Relaxed structures: Li2MgCdBi2

One point defect at a time was put into Li2MgCdBi2: Bi vacancy; Li interstitial. The perfect cell has 24 atoms. Its lattice was held, and the atoms relaxed.

Li2MgCdBi2 (P-4m2), relaxed in r2SCAN+D4:
{"group": "P-4m2", "cell": {"a": 4.811, "c": 6.763}, "sites": [["Bi", "2g", 0, 0.5, 0.2444], ["Cd", "1d", 0, 0, 0.5], ["Li", "1a", 0, 0, 0], ["Li", "1c", 0.5, 0.5, 0.5], ["Mg", "1b", 0.5, 0.5, 0]]}

A neutral Bi vacancy in Li2MgCdBi2 (P-4m2), 24-atom cell, relaxed in r2SCAN:
{"group": "Imm2", "cell": {"a": 9.658, "b": 9.658, "c": 13.581}, "sites": [["Bi", "2a", 0, 0, 0.132], ["Bi", "2a", 0, 0, 0.6311], ["Bi", "2b", 0, 0.5, 0.6255], ["Bi", "8e", 0.2432, 0.251, 0.3779], ["Cd", "4d", 0, 0.2564, 0.7584], ["Cd", "4d", 0, 0.2913, 0.2243], ["Li", "4c", 0.2427, 0.5, 0.2522], ["Li", "4c", 0.2475, 0, 0.2516], ["Li", "4d", 0, 0.2385, 0.9976], ["Li", "4d", 0, 0.2537, 0.5061], ["Mg", "4c", 0.2307, 0, 0.4934], ["Mg", "4c", 0.2445, 0, 0.0048]]}

A neutral Bi vacancy in Li2MgCdBi2 (P-4m2), 24-atom cell, relaxed in PBEsol:
{"group": "Imm2", "cell": {"a": 9.612, "b": 9.612, "c": 13.492}, "sites": [["Bi", "2a", 0, 0, 0.1326], ["Bi", "2a", 0, 0, 0.6312], ["Bi", "2b", 0, 0.5, 0.6259], ["Bi", "8e", 0.2409, 0.2499, 0.3762], ["Cd", "4d", 0, 0.2553, 0.7585], ["Cd", "4d", 0, 0.29, 0.224], ["Li", "4c", 0.2452, 0.5, 0.2531], ["Li", "4c", 0.2497, 0, 0.2515], ["Li", "4d", 0, 0.2369, 0.995], ["Li", "4d", 0, 0.2515, 0.5073], ["Mg", "4c", 0.2406, 0, 0.4982], ["Mg", "4c", 0.2449, 0, 0.0037]]}

A neutral Bi vacancy in Li2MgCdBi2 (P-4m2), 24-atom cell, relaxed in r2SCAN+D4:
{"group": "Imm2", "cell": {"a": 9.621, "b": 9.621, "c": 13.525}, "sites": [["Bi", "2a", 0, 0, 0.1322], ["Bi", "2a", 0, 0, 0.6308], ["Bi", "2b", 0, 0.5, 0.6254], ["Bi", "8e", 0.2424, 0.2508, 0.3778], ["Cd", "4d", 0, 0.2561, 0.7584], ["Cd", "4d", 0, 0.2931, 0.2229], ["Li", "4c", 0.2456, 0.5, 0.2532], ["Li", "4c", 0.2477, 0, 0.2517], ["Li", "4d", 0, 0.2373, 0.9965], ["Li", "4d", 0, 0.2531, 0.5062], ["Mg", "4c", 0.2341, 0, 0.495], ["Mg", "4c", 0.2446, 0, 0.0047]]}

A neutral Li interstitial in Li2MgCdBi2 (P-4m2), 24-atom cell, relaxed in r2SCAN:
25
Lattice="-4.8292 4.8292 6.7904 4.8292 4.8292 6.7904 -4.8292 4.8292 -6.7904" pbc="T T T"
Bi -2.415 4.829 -1.693
Mg -2.415 2.422 0.006
Li -4.824 4.829 -0.013
Mg -2.415 7.236 0.006
Bi 0.031 2.416 1.658
Bi -4.86 7.242 1.658
Bi 0.031 7.242 1.658
Li -7.244 9.658 1.779
Li -2.415 2.463 3.374
Li 2.415 2.538 3.445
Cd -4.81 4.829 3.409
Cd -0.02 4.829 3.409
Li 2.415 7.12 3.445
Li -2.415 7.195 3.374
Cd -4.791 9.658 3.397
Cd -0.039 9.658 3.397
Bi -2.415 9.658 5.088
Bi -2.415 4.829 5.192
Bi 2.415 4.829 5.152
Mg -2.415 7.304 6.745
Mg -2.415 12.013 6.745
Li 0.065 4.829 6.756
Li 4.764 4.829 6.756
Li -4.834 9.658 6.778
Bi -0.031 7.246 8.449

A neutral Li interstitial in Li2MgCdBi2 (P-4m2), 24-atom cell, relaxed in PBEsol:
25
Lattice="-4.8062 4.8062 6.7458 4.8062 4.8062 6.7458 -4.8062 4.8062 -6.7458" pbc="T T T"
Bi -2.403 4.806 -1.697
Mg -2.403 2.418 0.011
Li -4.803 4.806 -0.018
Mg -2.403 7.195 0.011
Bi 0.034 2.407 1.657
Bi -4.84 7.206 1.657
Bi 0.034 7.206 1.657
Li -7.209 9.612 1.782
Li -2.403 2.448 3.349
Li -2.403 7.164 3.349
Li 2.403 2.525 3.426
Cd -4.798 4.806 3.39
Cd -0.008 4.806 3.39
Li 2.403 7.088 3.426
Cd -4.769 9.612 3.372
Cd -0.038 9.612 3.372
Bi -2.403 9.612 5.039
Bi -2.403 4.806 5.141
Bi 2.403 4.806 5.12
Li 0.06 4.806 6.713
Li 4.747 4.806 6.713
Mg -2.403 7.27 6.696
Li -4.809 9.612 6.728
Mg -2.403 11.955 6.696
Bi -0.034 7.213 8.403

A neutral Li interstitial in Li2MgCdBi2 (P-4m2), 24-atom cell, relaxed in r2SCAN+D4:
25
Lattice="-4.8107 4.8107 6.7626 4.8107 4.8107 6.7626 -4.8107 4.8107 -6.7626" pbc="T T T"
Bi -2.405 4.811 -1.684
Mg -2.405 2.413 0.007
Li -4.806 4.811 -0.01
Mg -2.405 7.209 0.007
Bi 0.031 2.406 1.65
Bi -4.841 7.215 1.65
Bi 0.031 7.215 1.65
Li -7.216 9.621 1.77
Li -2.405 2.455 3.361
Li 2.405 2.526 3.431
Cd -4.79 4.811 3.393
Cd -0.021 4.811 3.393
Li 2.405 7.095 3.431
Li -2.405 7.167 3.361
Cd -4.772 9.621 3.385
Cd -0.039 9.621 3.385
Bi 2.405 4.811 5.131
Bi -2.405 9.621 5.07
Bi -2.405 4.811 5.171
Li 0.064 4.811 6.728
Li 4.746 4.811 6.728
Mg -2.405 7.275 6.717
Mg -2.405 11.968 6.717
Li -4.816 9.621 6.752
Bi -0.031 7.217 8.413
